Relaxed structures from a DFT study of Zr on Si's site at the intrinsic stacking fault on (111) in Si (Fd-3m)

They can include metastable forms, forms that only their symmetry keeps from distorting, and reference structures, such as a clean host or a free molecule. Many lattices were held, and may come from another functional. Learned potentials proposed many of the starting structures, and made any amorphous part.

A periodic cell with the fault and a point defect at one site (191 Si and 1 Zr atoms), relaxed in r2SCAN:
192
Lattice="11.54 -6.6626 0 0 13.3252 0 0 0 25.1684" pbc="T T T"
Si 0.01 0.003 0.01
Si 3.842 0.004 0.009
Si 1.926 3.322 0.01
Si 5.771 -3.332 2.333
Si 9.602 -3.323 2.335
Si 7.696 0 2.333
Si 5.791 3.339 2.336
Si 9.622 3.329 2.334
Si 0.003 6.659 2.333
Si 3.852 6.659 2.334
Si 7.698 6.663 2.334
Si 1.927 9.972 2.336
Si 0.006 0 2.382
Si 3.846 0 2.382
Si 1.926 3.327 2.382
Si 5.779 -1.115 3.131
Si 9.617 -1.103 3.127
Si 7.706 2.218 3.128
Si 11.538 2.212 3.128
Si 9.614 5.547 3.131
Si 1.927 5.558 3.131
Si 5.777 5.559 3.129
Si 3.856 8.875 3.128
Si 7.688 8.881 3.128
Si 11.508 -4.423 3.166
Si 3.885 2.24 3.167
Si 1.926 12.172 3.166
Zr 1.928 1.11 5.374
Si 11.274 -4.288 5.543
Si 5.78 -1.117 5.48
Si 9.582 -1.071 5.48
Si 7.751 2.232 5.481
Si 11.528 2.167 5.481
Si 4.121 2.376 5.544
Si 9.612 5.546 5.481
Si 1.926 5.559 5.481
Si 5.811 5.591 5.481
Si 3.867 8.829 5.481
Si 7.643 8.895 5.481
Si 1.926 11.901 5.542
Si 7.696 -2.222 6.272
Si 11.5 -2.115 6.289
Si 5.887 1.092 6.29
Si 9.621 1.109 6.28
Si 7.696 4.44 6.273
Si 11.471 4.35 6.29
Si 3.892 4.547 6.29
Si 1.927 7.772 6.273
Si 5.774 7.772 6.28
Si 9.506 7.755 6.289
Si 3.921 11.013 6.289
Si 1.925 1.109 8.243
Si 3.857 -2.221 8.632
Si 7.695 -2.222 8.625
Si 5.775 1.101 8.632
Si 9.619 1.109 8.631
Si 0.008 4.447 8.632
Si 3.843 4.447 8.633
Si 7.696 4.441 8.626
Si 11.534 4.442 8.632
Si 1.925 7.771 8.626
Si 5.773 7.772 8.631
Si 9.616 7.764 8.632
Si 0.068 0.036 9.312
Si 3.784 0.036 9.311
Si 1.926 3.255 9.312
Si 5.776 -3.332 9.419
Si 9.62 -3.333 9.401
Si 7.698 -0.004 9.418
Si 5.772 3.33 9.402
Si 9.615 3.33 9.419
Si 0.004 6.665 9.419
Si 3.848 6.665 9.419
Si 7.694 6.659 9.419
Si 1.926 9.994 9.402
Si 0.019 0.009 11.709
Si 3.831 0.009 11.709
Si 1.925 3.311 11.709
Si 5.772 -3.331 11.786
Si 9.618 -3.332 11.773
Si 7.694 -0.001 11.786
Si 5.772 3.331 11.773
Si 9.617 3.332 11.786
Si 0.002 6.662 11.786
Si 3.847 6.662 11.786
Si 7.695 6.661 11.786
Si 1.925 9.993 11.773
Si 9.634 -5.559 12.546
Si 3.845 -2.205 12.546
Si 1.925 1.11 12.545
Si 5.755 1.104 12.546
Si 0.015 4.43 12.546
Si 3.835 4.43 12.547
Si 0.004 11.12 12.547
Si 7.697 -2.223 12.573
Si 9.618 1.11 12.576
Si 7.692 4.44 12.573
Si 1.924 7.775 12.573
Si 5.771 7.773 12.576
Si 9.624 -5.556 14.924
Si 3.847 -2.214 14.925
Si 7.697 -2.223 14.942
Si 1.924 1.11 14.921
Si 5.764 1.107 14.924
Si 9.617 1.11 14.945
Si 0.007 4.438 14.924
Si 3.841 4.438 14.925
Si 7.691 4.44 14.943
Si 1.924 7.776 14.943
Si 5.771 7.773 14.946
Si 0.001 11.111 14.925
Si 5.768 -3.328 15.726
Si 9.624 -3.335 15.72
Si 0.005 0.002 15.723
Si 3.844 0.002 15.722
Si 7.69 0 15.725
Si 1.925 3.327 15.722
Si 5.765 3.328 15.721
Si 9.62 3.334 15.726
Si 0.002 6.658 15.725
Si 3.846 6.659 15.726
Si 7.699 6.664 15.725
Si 1.924 10.001 15.721
Si 5.77 -3.33 18.081
Si 9.621 -3.333 18.077
Si 0.003 0.001 18.079
Si 3.846 0.001 18.079
Si 7.692 0 18.081
Si 1.924 3.329 18.079
Si 5.768 3.33 18.078
Si 9.618 3.333 18.081
Si 0.001 6.661 18.081
Si 3.847 6.661 18.081
Si 7.696 6.663 18.081
Si 1.924 9.997 18.078
Si 7.696 -4.441 18.865
Si 1.924 -1.109 18.868
Si 5.769 -1.109 18.867
Si 9.618 -1.112 18.865
Si 0.003 2.22 18.868
Si 3.846 2.22 18.868
Si 7.692 2.221 18.866
Si 1.924 5.549 18.867
Si 5.77 5.551 18.866
Si 9.62 5.554 18.867
Si 0.002 8.885 18.866
Si 3.846 8.885 18.866
Si 7.698 -4.443 21.224
Si 1.925 -1.109 21.226
Si 5.77 -1.11 21.223
Si 9.621 -1.113 21.224
Si 0.003 2.22 21.226
Si 3.847 2.22 21.226
Si 7.692 2.22 21.224
Si 1.925 5.55 21.223
Si 5.77 5.55 21.224
Si 9.62 5.553 21.224
Si 0.002 8.886 21.224
Si 3.848 8.886 21.224
Si 9.623 -5.554 22.015
Si 3.848 -2.217 22.015
Si 7.695 -2.221 22.006
Si 1.925 1.11 22.016
Si 5.768 1.109 22.015
Si 9.618 1.11 22.006
Si 0.005 4.439 22.015
Si 3.846 4.439 22.015
Si 7.696 4.442 22.007
Si 1.925 7.772 22.007
Si 5.772 7.773 22.006
Si 0.003 11.108 22.016
Si 9.625 -5.554 24.375
Si 3.848 -2.216 24.375
Si 7.693 -2.22 24.361
Si 1.925 1.11 24.376
Si 5.767 1.109 24.375
Si 9.62 1.109 24.362
Si 0.006 4.437 24.374
Si 3.846 4.436 24.375
Si 7.7 4.442 24.362
Si 1.927 7.768 24.362
Si 5.773 7.772 24.362
Si 0.005 11.108 24.375
Si 5.771 -3.332 25.148
Si 9.616 -3.33 25.149
Si 7.695 0 25.148
Si 9.622 3.33 25.149
Si 0.003 6.66 25.148
Si 3.85 6.66 25.149
Si 7.698 6.663 25.149
Si 1.927 9.988 25.15
Si 5.777 3.333 25.15

A periodic cell with the fault and a point defect at one site (191 Si and 1 Zr atoms), relaxed in r2SCAN:
192
Lattice="11.54 -6.6626 0 0 13.3252 0 0 0 25.1684" pbc="T T T"
Si 0 0.001 0.352
Si 5.771 -3.331 2.318
Si 9.546 -3.239 2.302
Si 3.961 0.018 2.302
Si 7.693 0.001 2.313
Si 9.573 3.225 2.302
Si 5.77 3.333 2.318
Si 1.995 3.423 2.302
Si 0 6.665 2.318
Si 3.846 6.663 2.313
Si 7.579 6.68 2.302
Si 1.967 9.888 2.302
Si 2.194 -1.266 3.049
Si 0 2.534 3.049
Si 9.345 5.397 3.05
Si 7.687 -4.436 3.111
Si 5.824 -1.122 3.111
Si 9.6 -1.055 3.112
Si 3.854 2.226 3.111
Si 7.655 2.181 3.111
Si 5.716 5.541 3.111
Si 1.939 5.607 3.111
Si 3.885 8.843 3.112
Si 0 8.877 3.111
Zr 0 0.001 3.216
Si 1.958 -1.129 5.427
Si 0 2.261 5.427
Si 9.583 5.533 5.427
Si 7.688 -4.438 5.461
Si 5.779 -1.108 5.464
Si 9.612 -1.103 5.464
Si 3.853 2.225 5.461
Si 7.69 2.214 5.464
Si 1.929 5.56 5.464
Si 5.761 5.554 5.464
Si 0 8.877 5.461
Si 3.85 8.876 5.464
Si 9.62 -5.553 6.211
Si 1.921 1.11 6.211
Si 0.001 11.108 6.211
Si 3.865 -2.23 6.256
Si 7.696 -2.22 6.258
Si 5.769 1.11 6.257
Si 9.615 1.113 6.258
Si 3.845 4.443 6.258
Si 7.677 4.433 6.255
Si 0 4.462 6.256
Si 1.924 7.776 6.258
Si 5.772 7.772 6.257
Si 9.624 -5.556 8.582
Si 3.851 -2.223 8.608
Si 7.695 -2.221 8.61
Si 1.916 1.107 8.582
Si 5.768 1.109 8.61
Si 9.616 1.113 8.61
Si 0 4.447 8.608
Si 3.845 4.442 8.61
Si 7.689 4.44 8.608
Si 1.924 7.776 8.61
Si 5.772 7.772 8.61
Si 0 11.113 8.582
Si 5.774 -3.333 9.401
Si 9.619 -3.336 9.388
Si 0 0.001 9.386
Si 3.841 0.001 9.388
Si 7.694 0.001 9.4
Si 1.921 3.327 9.388
Si 5.766 3.33 9.401
Si 9.62 3.337 9.388
Si 0 6.667 9.401
Si 3.847 6.663 9.4
Si 7.699 6.664 9.388
Si 1.92 9.999 9.388
Si 5.77 -3.331 11.773
Si 9.618 -3.334 11.765
Si 0 0.001 11.762
Si 3.843 0.002 11.764
Si 7.694 0.001 11.772
Si 1.923 3.329 11.765
Si 5.77 3.332 11.773
Si 9.619 3.335 11.764
Si 0 6.664 11.773
Si 3.847 6.663 11.772
Si 7.697 6.664 11.764
Si 1.921 9.997 11.764
Si 9.619 -5.553 12.561
Si 3.845 -2.219 12.561
Si 7.696 -2.222 12.563
Si 1.921 1.11 12.561
Si 5.767 1.11 12.563
Si 9.617 1.114 12.563
Si 0 4.441 12.562
Si 3.844 4.441 12.563
Si 7.695 4.443 12.562
Si 1.923 7.777 12.563
Si 5.773 7.772 12.563
Si 0 11.107 12.561
Si 9.619 -5.552 14.935
Si 3.848 -2.221 14.938
Si 7.697 -2.222 14.937
Si 1.921 1.11 14.935
Si 5.767 1.109 14.937
Si 9.617 1.115 14.937
Si 0 4.444 14.938
Si 3.843 4.441 14.937
Si 7.692 4.442 14.938
Si 1.923 7.778 14.937
Si 5.773 7.772 14.937
Si 0 11.108 14.935
Si 5.774 -3.332 15.728
Si 9.619 -3.333 15.729
Si 0 0.001 15.729
Si 3.844 0 15.728
Si 7.694 0.001 15.723
Si 1.921 3.33 15.729
Si 5.766 3.33 15.728
Si 9.618 3.336 15.728
Si 0 6.668 15.729
Si 3.847 6.664 15.723
Si 7.697 6.663 15.728
Si 1.923 9.998 15.728
Si 5.777 -3.335 18.086
Si 9.621 -3.334 18.085
Si 0 0.001 18.086
Si 3.841 0 18.085
Si 7.693 0.001 18.078
Si 1.919 3.328 18.085
Si 5.762 3.328 18.086
Si 9.618 3.338 18.085
Si 0 6.672 18.086
Si 3.846 6.664 18.078
Si 7.699 6.662 18.085
Si 1.922 10.001 18.085
Si 7.703 -4.446 18.881
Si 1.919 -1.107 18.881
Si 5.768 -1.11 18.86
Si 9.618 -1.11 18.861
Si 0 2.217 18.882
Si 3.837 2.216 18.881
Si 7.693 2.223 18.86
Si 1.922 5.553 18.861
Si 5.771 5.553 18.861
Si 9.621 5.556 18.882
Si 0 8.896 18.881
Si 3.846 8.886 18.86
Si 7.712 -4.452 21.244
Si 1.913 -1.104 21.243
Si 5.767 -1.11 21.214
Si 9.618 -1.111 21.214
Si 0 2.211 21.244
Si 3.827 2.211 21.244
Si 7.694 2.225 21.214
Si 1.921 5.551 21.214
Si 5.772 5.553 21.214
Si 9.626 5.559 21.243
Si 0 8.907 21.244
Si 3.845 8.888 21.214
Si 3.844 -2.218 22.004
Si 7.691 -2.22 21.994
Si 5.771 1.114 21.994
Si 9.617 1.11 21.994
Si 0 4.44 22.004
Si 3.848 4.443 21.994
Si 7.696 4.445 22.004
Si 1.922 7.773 21.994
Si 5.769 7.776 21.994
Si 9.634 -5.561 22.073
Si 1.906 1.102 22.073
Si 0 11.126 22.073
Si 7.691 -2.218 24.344
Si 5.771 1.113 24.344
Si 9.616 1.11 24.344
Si 3.848 4.444 24.344
Si 1.923 7.772 24.344
Si 5.768 7.776 24.344
Si 3.846 -2.219 24.359
Si -0.001 4.443 24.359
Si 7.693 4.443 24.359
Si 9.683 -5.589 24.453
Si 1.857 1.073 24.453
Si 0 11.182 24.453
Si 5.771 -3.331 25.132
Si 9.609 -3.331 25.127
Si 3.849 0.008 25.127
Si 7.693 0.002 25.129
Si 1.931 3.331 25.127
Si 5.768 3.332 25.132
Si 9.621 3.327 25.126
Si 0 6.665 25.132
Si 3.846 6.664 25.129
Si 7.691 6.671 25.126
Si 1.918 9.989 25.126

A periodic cell with the fault and a point defect at one site (191 Si and 1 Zr atoms), relaxed in r2SCAN:
192
Lattice="11.54 -6.6626 0 0 13.3252 0 0 0 25.1684" pbc="T T T"
Zr 0.722 0.418 2.035
Si 5.77 -3.33 2.337
Si 9.536 -3.246 2.328
Si 7.693 0.066 2.337
Si 5.768 3.331 2.337
Si 9.664 3.442 2.337
Si 3.903 6.63 2.337
Si 0.001 6.664 2.337
Si 7.813 6.65 2.337
Si 1.956 9.883 2.328
Si 3.841 -0.038 2.37
Si 1.886 3.345 2.37
Si 9.928 5.733 2.991
Si 5.797 -1.101 3.129
Si 9.591 -1.053 3.124
Si 3.828 2.211 3.132
Si 11.528 2.219 3.119
Si 7.728 2.289 3.109
Si 5.846 5.55 3.109
Si 1.944 5.572 3.129
Si 3.882 8.834 3.123
Si 7.685 8.875 3.119
Si 11.405 -4.206 3.294
Si 2.063 11.983 3.293
Si 9.684 5.592 5.372
Si 7.708 -4.432 5.476
Si 5.788 -1.097 5.487
Si 9.629 -1.095 5.484
Si 3.858 2.229 5.486
Si 7.715 2.251 5.466
Si 1.943 5.563 5.487
Si 5.806 5.558 5.465
Si 0.014 8.893 5.477
Si 3.865 8.888 5.484
Si 1.973 -1.135 5.593
Si 0.003 2.278 5.594
Si 7.759 4.481 6.221
Si 9.623 -5.553 6.272
Si 3.9 -2.231 6.323
Si 7.71 -2.213 6.265
Si 1.94 1.121 6.275
Si 5.794 1.13 6.256
Si 9.628 1.127 6.262
Si 0.017 4.495 6.322
Si 3.875 4.455 6.256
Si 1.938 7.786 6.265
Si 5.789 7.777 6.262
Si 0.002 11.112 6.271
Si 9.623 -5.545 8.622
Si 7.707 -2.214 8.62
Si 1.935 1.119 8.627
Si 5.785 1.123 8.611
Si 9.626 1.122 8.617
Si 3.864 4.451 8.611
Si 7.724 4.46 8.587
Si 1.935 7.784 8.62
Si 5.784 7.777 8.617
Si 0.008 11.109 8.622
Si 3.884 -2.224 8.66
Si 0.014 4.477 8.659
Si 5.8 -3.336 9.429
Si 9.631 -3.322 9.409
Si 0.008 0.006 9.407
Si 3.865 0.011 9.408
Si 7.704 0.008 9.404
Si 1.941 3.344 9.408
Si 5.796 3.348 9.387
Si 9.625 3.341 9.409
Si 0.01 6.693 9.429
Si 3.858 6.67 9.404
Si 7.704 6.667 9.409
Si 1.937 10.003 9.409
Si 5.781 -3.334 11.793
Si 9.62 -3.329 11.779
Si 0.003 0.003 11.778
Si 3.853 0.007 11.778
Si 7.696 0.003 11.776
Si 1.931 3.335 11.777
Si 5.779 3.338 11.763
Si 9.618 3.335 11.778
Si 0.003 6.675 11.793
Si 3.849 6.666 11.776
Si 7.696 6.664 11.779
Si 1.926 9.997 11.779
Si 9.618 -5.55 12.57
Si 3.85 -2.217 12.563
Si 7.7 -2.216 12.575
Si 1.926 1.113 12.567
Si 5.775 1.118 12.565
Si 9.614 1.116 12.574
Si 0.004 4.445 12.563
Si 3.854 4.444 12.565
Si 7.695 4.444 12.569
Si 1.929 7.778 12.575
Si 5.772 7.77 12.574
Si 0.001 11.107 12.57
Si 7.688 -2.221 14.943
Si 11.535 -2.228 14.931
Si 1.916 1.108 14.938
Si 5.765 1.11 14.937
Si 9.608 1.107 14.942
Si 3.843 4.439 14.937
Si 7.685 4.438 14.938
Si 11.531 4.438 14.941
Si 1.919 7.771 14.943
Si 5.762 7.769 14.942
Si 9.608 7.769 14.941
Si 3.837 11.105 14.931
Si 9.611 -3.335 15.725
Si 3.841 -0.002 15.722
Si 7.685 -0.002 15.73
Si 11.533 -0.01 15.717
Si 1.918 3.329 15.722
Si 5.763 3.328 15.729
Si 9.606 3.328 15.728
Si 3.84 6.658 15.73
Si 7.684 6.657 15.728
Si 11.532 6.659 15.727
Si 1.916 9.993 15.726
Si 5.757 9.995 15.717
Si 9.6 -3.339 18.077
Si 3.833 -0.006 18.075
Si 7.678 -0.007 18.083
Si 11.526 -0.021 18.065
Si 1.91 3.324 18.075
Si 5.755 3.324 18.082
Si 9.598 3.321 18.079
Si 3.832 6.654 18.083
Si 7.674 6.654 18.079
Si 11.525 6.655 18.08
Si 1.908 9.985 18.077
Si 5.744 9.994 18.065
Si 11.523 2.196 18.836
Si 7.662 8.883 18.836
Si 11.527 -4.448 18.859
Si 5.753 -1.116 18.863
Si 9.601 -1.12 18.863
Si 3.83 2.212 18.86
Si 7.675 2.212 18.87
Si 1.909 5.542 18.863
Si 5.752 5.542 18.87
Si 9.599 5.543 18.86
Si 3.83 8.876 18.863
Si 1.91 12.208 18.859
Si 11.511 -4.448 21.213
Si 5.747 -1.118 21.219
Si 9.594 -1.123 21.219
Si 3.823 2.208 21.216
Si 7.668 2.208 21.227
Si 11.517 2.176 21.179
Si 1.904 5.537 21.219
Si 5.745 5.538 21.227
Si 9.592 5.539 21.212
Si 3.823 8.871 21.219
Si 7.643 8.888 21.179
Si 1.903 12.194 21.213
Si 11.519 4.387 21.942
Si 9.558 7.783 21.941
Si 7.668 -2.23 22
Si 11.519 -2.23 22.004
Si 1.895 1.095 21.988
Si 5.74 1.098 22.014
Si 9.594 1.096 22.004
Si 3.82 4.423 22.014
Si 7.671 4.43 22.007
Si 1.902 7.757 22
Si 5.745 7.762 22.003
Si 3.827 11.092 22.005
Si 1.86 1.075 24.341
Si 11.514 4.34 24.274
Si 9.516 7.802 24.274
Si 7.666 -2.228 24.358
Si 11.515 -2.227 24.361
Si 5.729 1.102 24.374
Si 9.586 1.095 24.361
Si 3.818 4.412 24.374
Si 7.678 4.434 24.362
Si 1.903 7.754 24.358
Si 5.741 7.755 24.361
Si 3.828 11.087 24.361
Si 11.378 6.569 24.871
Si 9.594 -3.331 25.14
Si 11.516 -0.007 25.149
Si 3.823 6.64 25.15
Si 1.911 9.976 25.141
Si 5.752 9.978 25.15
Si 3.797 -0.024 25.165
Si 7.66 -0.008 25.15
Si 1.877 3.302 25.165
Si 5.754 3.323 25.152
Si 9.595 3.311 25.152
Si 7.665 6.655 25.151

A periodic cell with the fault and a point defect at one site (191 Si and 1 Zr atoms), relaxed in r2SCAN:
192
Lattice="11.54 -6.6626 0 0 13.3252 0 0 0 25.1684" pbc="T T T"
Si 5.773 -3.332 2.331
Si 9.589 -3.287 2.329
Zr 0.004 0.001 2.319
Si 3.901 0.003 2.33
Si 7.695 0 2.327
Si 5.771 3.331 2.331
Si 9.595 3.285 2.328
Si 1.954 3.375 2.329
Si 0.002 6.664 2.331
Si 3.848 6.663 2.327
Si 7.643 6.665 2.328
Si 1.949 9.946 2.329
Si 7.693 -4.441 3.122
Si 5.802 -1.116 3.118
Si 9.608 -1.081 3.118
Si 3.851 2.222 3.122
Si 7.676 2.198 3.118
Si 5.742 5.547 3.118
Si 1.935 5.581 3.118
Si 0.002 8.881 3.122
Si 3.869 8.859 3.118
Si 2.124 -1.225 3.206
Si 0.001 2.45 3.206
Si 9.422 5.439 3.204
Si 7.692 -4.44 5.477
Si 1.953 -1.126 5.529
Si 5.773 -1.111 5.477
Si 9.619 -1.11 5.477
Si 3.852 2.222 5.477
Si 7.695 2.221 5.477
Si 0.002 2.251 5.528
Si 9.593 5.537 5.528
Si 1.925 5.552 5.477
Si 5.772 5.551 5.477
Si 0.002 8.879 5.477
Si 3.849 8.883 5.477
Si 9.613 -5.549 6.264
Si 3.87 -2.233 6.3
Si 7.696 -2.22 6.262
Si 1.931 1.113 6.264
Si 5.774 1.11 6.262
Si 9.618 1.11 6.262
Si 3.849 4.443 6.262
Si 7.676 4.43 6.299
Si 0.002 4.464 6.299
Si 1.927 7.772 6.262
Si 5.771 7.772 6.262
Si 0.003 11.098 6.264
Si 9.617 -5.552 8.617
Si 3.864 -2.23 8.642
Si 7.697 -2.221 8.617
Si 1.927 1.111 8.617
Si 5.771 1.109 8.617
Si 9.618 1.111 8.617
Si 3.847 4.441 8.617
Si 7.68 4.433 8.642
Si 0.002 4.458 8.642
Si 1.926 7.774 8.617
Si 5.772 7.771 8.617
Si 0.002 11.101 8.617
Si 5.784 -3.339 9.419
Si 9.619 -3.33 9.407
Si 0.002 -0.001 9.401
Si 3.851 -0.002 9.407
Si 7.695 -0.001 9.405
Si 1.925 3.333 9.407
Si 5.761 3.324 9.419
Si 9.617 3.33 9.407
Si 0.002 6.675 9.419
Si 3.849 6.662 9.405
Si 7.694 6.661 9.407
Si 1.927 9.992 9.407
Si 5.777 -3.335 11.785
Si 9.618 -3.332 11.776
Si 0.003 0 11.773
Si 3.849 0 11.777
Si 7.696 0 11.776
Si 1.926 3.33 11.776
Si 5.767 3.328 11.785
Si 9.62 3.33 11.777
Si 0.002 6.668 11.785
Si 3.849 6.662 11.776
Si 7.696 6.663 11.776
Si 1.925 9.993 11.777
Si 9.619 -5.553 12.567
Si 3.849 -2.222 12.563
Si 7.698 -2.22 12.57
Si 1.925 1.109 12.567
Si 5.772 1.107 12.571
Si 9.616 1.111 12.571
Si 0.002 4.442 12.563
Si 3.846 4.442 12.571
Si 7.695 4.441 12.563
Si 1.928 7.774 12.571
Si 5.772 7.77 12.57
Si 0.002 11.105 12.567
Si 9.619 -5.552 14.937
Si 3.847 -2.22 14.932
Si 7.696 -2.22 14.939
Si 1.925 1.11 14.937
Si 5.773 1.109 14.94
Si 9.618 1.11 14.94
Si 0.002 4.439 14.931
Si 3.848 4.443 14.94
Si 7.698 4.443 14.931
Si 1.927 7.773 14.94
Si 5.772 7.772 14.939
Si 0.002 11.105 14.938
Si 5.769 -3.329 15.718
Si 9.62 -3.331 15.723
Si 0.002 0 15.727
Si 3.848 -0.001 15.723
Si 7.696 0 15.728
Si 1.925 3.331 15.723
Si 5.776 3.333 15.718
Si 9.618 3.332 15.723
Si 0.003 6.658 15.718
Si 3.849 6.663 15.728
Si 7.696 6.662 15.723
Si 1.926 9.995 15.723
Si 5.764 -3.327 18.067
Si 9.618 -3.331 18.074
Si 0.002 0 18.08
Si 3.849 0 18.075
Si 7.695 0 18.08
Si 1.925 3.332 18.074
Si 5.779 3.336 18.067
Si 9.619 3.331 18.075
Si 0.002 6.654 18.067
Si 3.849 6.663 18.079
Si 7.695 6.663 18.074
Si 1.925 9.994 18.075
Si 7.686 -4.436 18.84
Si 3.858 2.227 18.841
Si 0.002 8.873 18.841
Si 1.926 -1.111 18.861
Si 5.771 -1.109 18.86
Si 9.619 -1.112 18.86
Si 0.002 2.222 18.86
Si 7.697 2.222 18.86
Si 1.925 5.551 18.86
Si 5.773 5.553 18.86
Si 9.618 5.552 18.86
Si 3.847 8.884 18.86
Si 7.678 -4.432 21.187
Si 1.927 -1.111 21.215
Si 5.771 -1.108 21.215
Si 9.617 -1.112 21.214
Si 0.002 2.223 21.214
Si 3.865 2.231 21.188
Si 7.697 2.221 21.215
Si 1.926 5.551 21.214
Si 5.772 5.554 21.214
Si 9.617 5.552 21.214
Si 0.001 8.864 21.188
Si 3.846 8.883 21.215
Si 9.594 -5.537 21.964
Si 3.849 -2.221 22
Si 7.693 -2.221 21.996
Si 1.95 1.125 21.965
Si 5.773 1.113 21.996
Si 9.619 1.108 21.996
Si 0.001 4.443 22
Si 3.851 4.443 21.996
Si 7.695 4.442 22
Si 1.924 7.771 21.996
Si 5.77 7.775 21.996
Si 0.002 11.076 21.965
Si 9.584 -5.533 24.308
Si 1.957 1.129 24.309
Si 0.002 11.065 24.308
Si 3.853 -2.223 24.356
Si 7.695 -2.221 24.353
Si 5.771 1.11 24.353
Si 9.617 1.11 24.352
Si 0.001 4.447 24.355
Si 3.848 4.442 24.353
Si 7.691 4.44 24.355
Si 1.924 7.773 24.353
Si 5.771 7.772 24.352
Si 0 0 24.882
Si 5.775 -3.334 25.143
Si 9.62 -3.327 25.139
Si 3.851 -0.004 25.14
Si 7.694 0 25.139
Si 1.923 3.336 25.139
Si 5.768 3.33 25.143
Si 9.614 3.33 25.139
Si 0.001 6.667 25.143
Si 3.848 6.663 25.139
Si 7.691 6.659 25.139
Si 1.93 9.993 25.139
